Relaxed structures: Cmmm BiTi8O7(010) on Fm-3m TaN(100)

2 cells of BiTi8O7(010) on 5 of TaN(100), with [001] along [011]; the film is strained by +3.0% and −0.5% in the plane and −0.3% along its normal. The learned potential PET-MAD placed the film on the substrate, for up to three pairs of terminations. DFT then relaxed up to 6 Å on each side of the interface, with the rest of the substrate held and the rest of the film rigid, and the same atoms of each slab alone.

The interface (4 Bi, 30 N, 28 O, 30 Ta and 32 Ti atoms), relaxed in r2SCAN+rVV10:
124
Lattice="3.1032 0 0 0 15.5158 0 0 0 43.2" pbc="T T F"
N 2.826 3.003 7.397
N 2.826 6.106 7.397
N 2.826 9.209 7.397
N 2.826 12.312 7.397
N 2.826 15.415 7.397
Ta 1.272 1.448 7.758
Ta 1.272 4.551 7.758
Ta 1.272 7.654 7.758
Ta 1.272 10.757 7.758
Ta 1.272 13.86 7.758
Ta 2.865 3.025 9.683
Ta 2.865 6.128 9.683
Ta 2.865 9.231 9.683
Ta 2.865 12.334 9.683
Ta 2.865 15.437 9.683
N 1.314 1.476 9.934
N 1.314 4.58 9.934
N 1.314 7.683 9.934
N 1.314 10.786 9.934
N 1.314 13.889 9.934
N 2.802 3.011 11.938
N 2.802 6.114 11.938
N 2.802 9.217 11.938
N 2.802 12.32 11.938
N 2.802 15.423 11.938
Ta 1.259 1.462 12.149
Ta 1.259 4.565 12.149
Ta 1.259 7.668 12.149
Ta 1.259 10.771 12.149
Ta 1.259 13.874 12.149
Ta 0.026 0.07 14.12
Ta 0.014 3.244 14.117
Ta 0.021 6.297 14.145
Ta 0.038 9.351 14.127
Ta 0.019 12.533 14.116
N 1.562 1.651 14.313
N 1.569 10.943 14.303
N 1.567 14.048 14.431
N 1.559 4.755 14.496
N 1.566 7.815 14.498
N 3.07 0.05 16.38
N 3.069 3.113 16.375
N 3.043 9.352 16.369
N 3.068 12.428 16.394
Ta 1.495 1.54 16.477
N 3.075 6.254 16.472
Ta 1.471 10.877 16.466
Ta 1.528 14.013 16.649
Ta 1.516 4.666 16.724
Ta 1.509 7.812 16.727
N 1.55 1.611 18.516
N 1.557 10.924 18.512
Ta 0.019 3.244 18.599
Ta 0.029 9.298 18.601
Ta 0.037 6.29 18.737
Ta 3.095 12.614 18.664
Ta 3.096 15.436 18.672
N 1.579 4.744 19.06
N 1.583 7.812 19.08
N 1.546 14.024 19.563
O 0.021 6.269 20.938
Ti 1.56 4.727 21.152
Ti 1.57 7.809 21.164
Ti 1.559 12.786 21.306
Ti 1.556 15.276 21.298
Bi 0.011 2.296 21.383
Bi 0.018 10.25 21.377
O 0.004 14.029 21.721
O 1.568 4.923 23.175
O 1.57 7.613 23.179
O 1.564 12.58 23.346
O 1.563 15.47 23.344
Ti 0.016 3.852 24.039
Ti 0.018 8.683 24.042
Ti 0.013 0.969 24.15
O 1.566 2.416 24.231
O 1.568 10.116 24.231
Ti 0.014 11.562 24.152
Ti 1.568 6.266 24.623
Ti 1.566 14.025 24.66
Ti 1.567 2.385 26.193
Ti 1.567 10.143 26.193
O 1.567 6.266 26.616
O 1.567 14.024 26.616
Ti 0.016 4.838 26.736
Ti 0.015 7.695 26.74
Ti 0.016 12.596 26.736
Ti 0.015 15.453 26.74
O 1.568 0.982 27.601
O 1.565 3.792 27.598
O 1.568 8.74 27.601
O 1.565 11.55 27.598
Ti 1.573 1.101 29.605
O 0.017 2.385 29.601
Ti 1.566 3.67 29.598
Bi 0.016 6.266 29.6
Ti 1.573 8.859 29.605
O 0.017 10.143 29.601
Ti 1.566 11.428 29.598
Bi 0.016 14.024 29.6
O 1.57 0.971 31.597
O 1.571 3.812 31.596
O 1.57 8.729 31.597
O 1.571 11.569 31.596
Ti 0.02 4.864 32.479
Ti 0.019 7.677 32.48
Ti 0.02 12.622 32.479
Ti 0.019 15.435 32.48
O 1.568 6.271 32.61
O 1.568 14.029 32.61
Ti 1.567 2.392 32.955
Ti 1.567 10.15 32.955
Ti 1.569 6.269 34.623
Ti 1.569 14.026 34.623
O 1.568 2.392 34.92
O 1.568 10.149 34.92
Ti 0.016 0.914 35.03
Ti 0.021 3.867 35.032
Ti 0.016 8.672 35.03
Ti 0.021 11.625 35.032
O 1.567 0.006 35.819
O 1.571 4.773 35.821
O 1.567 7.764 35.819
O 1.571 12.531 35.821

The strained slab of Cmmm BiTi8O7(010) alone (4 Bi, 28 O and 32 Ti atoms), relaxed in r2SCAN+rVV10:
64
Lattice="3.1032 0 0 0 15.5158 0 0 0 28" pbc="T T F"
Bi 2.894 2.255 6.571
O 2.893 6.134 6.628
Bi 2.894 10.013 6.571
O 2.893 13.892 6.628
Ti 1.342 4.799 6.93
Ti 1.341 7.468 6.93
Ti 1.342 12.557 6.93
Ti 1.341 15.226 6.93
O 1.342 4.777 8.837
O 1.342 7.491 8.837
O 1.342 12.535 8.837
O 1.342 15.249 8.837
Ti 2.893 0.844 9.649
Ti 2.893 3.667 9.65
Ti 2.893 8.602 9.649
Ti 2.893 11.425 9.65
O 1.342 2.255 9.766
O 1.342 10.013 9.766
Ti 1.342 6.135 10.255
Ti 1.342 13.893 10.255
Ti 1.342 2.253 11.775
Ti 1.342 10.011 11.775
O 1.342 6.134 12.197
O 1.342 13.892 12.197
Ti 2.894 4.706 12.317
Ti 2.893 7.563 12.321
Ti 2.894 12.464 12.317
Ti 2.893 15.321 12.321
O 1.343 0.85 13.183
O 1.34 3.66 13.18
O 1.343 8.608 13.183
O 1.34 11.418 13.18
Ti 1.348 0.969 15.187
O 2.895 2.252 15.183
Ti 1.341 3.537 15.18
Bi 2.894 6.133 15.181
Ti 1.348 8.727 15.187
O 2.895 10.01 15.183
Ti 1.341 11.295 15.18
Bi 2.894 13.891 15.181
O 1.345 0.838 17.179
O 1.346 3.679 17.177
O 1.345 8.596 17.179
O 1.346 11.437 17.177
Ti 2.898 4.732 18.061
Ti 2.897 7.545 18.062
Ti 2.898 12.49 18.061
Ti 2.897 15.303 18.062
O 1.343 6.139 18.192
O 1.343 13.897 18.192
Ti 1.342 2.26 18.536
Ti 1.342 10.018 18.536
Ti 1.344 6.136 20.205
Ti 1.344 13.894 20.205
O 1.343 2.259 20.502
O 1.343 10.017 20.502
Ti 2.894 0.782 20.611
Ti 2.899 3.735 20.613
Ti 2.894 8.54 20.611
Ti 2.899 11.493 20.613
O 1.346 4.641 21.403
O 1.342 7.632 21.401
O 1.346 12.399 21.403
O 1.342 15.389 21.401

The interface (4 Bi, 30 N, 28 O, 30 Ta and 32 Ti atoms), relaxed in r2SCAN+rVV10:
124
Lattice="3.1032 0 0 0 15.5158 0 0 0 43.2" pbc="T T F"
N 2.826 3.003 7.527
N 2.826 6.106 7.527
N 2.826 9.209 7.527
N 2.826 12.312 7.527
N 2.826 15.415 7.527
Ta 1.272 1.448 7.888
Ta 1.272 4.551 7.888
Ta 1.272 7.654 7.888
Ta 1.272 10.757 7.888
Ta 1.272 13.86 7.888
Ta 2.865 3.025 9.813
Ta 2.865 6.128 9.813
Ta 2.865 9.231 9.813
Ta 2.865 12.334 9.813
Ta 2.865 15.437 9.813
N 1.314 1.476 10.065
N 1.314 4.58 10.065
N 1.314 7.683 10.065
N 1.314 10.786 10.065
N 1.314 13.889 10.065
N 2.802 3.011 12.068
N 2.802 6.114 12.068
N 2.802 9.217 12.068
N 2.802 12.32 12.068
N 2.802 15.423 12.068
Ta 1.259 1.462 12.28
Ta 1.259 4.565 12.28
Ta 1.259 7.668 12.28
Ta 1.259 10.771 12.28
Ta 1.259 13.874 12.28
Ta 0.063 3.1 14.241
Ta 0.066 12.428 14.238
Ta 0.053 0.006 14.255
Ta 0.044 6.265 14.261
Ta 0.053 9.262 14.265
N 1.594 4.689 14.449
N 1.601 10.841 14.446
N 1.6 1.549 14.552
N 1.586 7.756 14.637
N 1.599 13.974 14.554
N 3.064 3.117 16.45
N 3.072 12.341 16.455
Ta 1.507 4.603 16.621
N 3.095 6.169 16.607
N 3.091 9.296 16.592
Ta 1.505 10.828 16.616
N 3.08 15.5 16.596
Ta 1.509 1.605 16.77
Ta 1.517 13.87 16.77
Ta 1.559 7.741 16.856
Ta 0.071 -0.001 18.733
Ta 0.039 2.967 18.704
N 1.575 4.609 18.672
N 1.575 10.895 18.667
Ta 0.041 12.54 18.697
Ta 0.024 6.287 18.857
Ta 0.025 9.218 18.856
N 1.611 1.437 19.081
N 1.61 14.07 19.078
N 1.579 7.754 19.76
O 0.055 2.702 20.803
O 0.03 5.428 20.816
O 0.03 10.07 20.814
O 0.056 12.798 20.8
O 0.05 15.508 21.271
Ti 1.601 1.503 21.46
Ti 1.602 13.996 21.457
Ti 1.583 6.408 21.654
Ti 1.583 9.09 21.654
O 0.032 7.749 21.924
Ti 0.039 3.999 22.198
Ti 0.039 11.501 22.195
Ti 0.046 15.506 23.47
Ti 0.034 7.747 23.811
Ti 1.592 2.402 24.211
O 0.038 3.853 24.155
O 0.039 11.644 24.153
Ti 1.593 13.096 24.211
Ti 1.587 5.264 24.303
Ti 1.587 10.233 24.299
O 0.041 1.329 25.008
O 0.042 14.166 25.008
O 0.035 9.166 25.15
O 0.035 6.331 25.153
Ti 0.037 1.273 27.089
Bi 1.59 3.869 27.091
Ti 0.045 6.463 27.096
O 1.591 7.746 27.092
Ti 0.037 9.031 27.089
Bi 1.59 11.627 27.091
Ti 0.045 14.22 27.096
O 1.591 15.504 27.092
O 0.037 1.394 29.093
O 0.038 6.344 29.095
O 0.037 9.152 29.093
O 0.038 14.102 29.095
Ti 1.589 2.445 29.953
Ti 1.59 5.293 29.957
Ti 1.589 10.203 29.953
Ti 1.59 13.051 29.957
O 0.038 3.869 30.077
O 0.038 11.627 30.077
Ti 0.038 7.749 30.5
Ti 0.038 15.507 30.5
Ti 0.038 3.867 32.027
Ti 0.038 11.625 32.027
O 0.036 7.747 32.485
O 0.036 15.505 32.485
Ti 1.589 1.384 32.584
Ti 1.589 6.351 32.583
Ti 1.589 9.142 32.584
Ti 1.589 14.109 32.583
O 0.04 2.478 33.423
O 0.037 5.257 33.421
O 0.04 10.236 33.423
O 0.037 13.015 33.421
Ti 0.039 2.54 35.315
Ti 0.035 5.179 35.311
Ti 0.039 10.298 35.315
Ti 0.035 12.937 35.311
O 1.588 3.859 35.558
O 1.588 11.617 35.558
Bi 1.594 7.739 35.678
Bi 1.594 15.497 35.678

The strained slab of Cmmm BiTi8O7(010) alone (4 Bi, 28 O and 32 Ti atoms), relaxed in r2SCAN+rVV10:
64
Lattice="3.1032 0 0 0 15.5158 0 0 0 28" pbc="T T F"
O 2.896 2.339 6.606
O 2.896 5.223 6.608
O 2.896 10.097 6.606
O 2.896 12.981 6.607
Ti 1.344 1.388 7.362
Ti 1.344 6.177 7.363
O 2.896 7.66 7.385
Ti 1.344 9.146 7.362
Ti 1.344 13.934 7.363
O 2.896 15.418 7.385
Ti 2.896 3.781 7.854
Ti 2.896 11.539 7.854
Ti 2.896 7.661 9.396
Ti 2.896 15.419 9.396
O 2.896 3.783 9.836
O 2.896 11.541 9.836
Ti 1.344 2.353 9.967
Ti 1.344 5.213 9.969
Ti 1.344 10.111 9.967
Ti 1.344 12.97 9.969
O 2.895 1.282 10.823
O 2.895 6.283 10.824
O 2.895 9.04 10.823
O 2.895 14.041 10.824
Ti 2.894 1.186 12.814
Bi 1.344 3.782 12.816
Ti 2.901 6.376 12.821
O 1.345 7.659 12.817
Ti 2.894 8.944 12.814
Bi 1.344 11.54 12.816
Ti 2.901 14.133 12.821
O 1.345 15.417 12.817
O 2.894 1.307 14.818
O 2.895 6.257 14.82
O 2.894 9.065 14.818
O 2.895 14.015 14.82
Ti 1.343 2.358 15.677
Ti 1.343 5.206 15.682
Ti 1.343 10.116 15.677
Ti 1.343 12.964 15.682
O 2.894 3.782 15.802
O 2.894 11.54 15.802
Ti 2.894 7.662 16.225
Ti 2.894 15.42 16.225
Ti 2.894 3.78 17.752
Ti 2.894 11.538 17.752
O 2.893 7.66 18.21
O 2.893 15.418 18.21
Ti 1.343 1.297 18.309
Ti 1.343 6.264 18.308
Ti 1.343 9.055 18.309
Ti 1.343 14.022 18.308
O 2.896 2.391 19.148
O 2.893 5.17 19.146
O 2.896 10.149 19.148
O 2.893 12.928 19.146
Ti 2.895 2.454 21.039
Ti 2.892 5.092 21.035
Ti 2.895 10.211 21.039
Ti 2.892 12.85 21.035
O 1.341 3.772 21.283
O 1.341 11.53 21.283
Bi 1.347 7.652 21.402
Bi 1.347 15.41 21.402
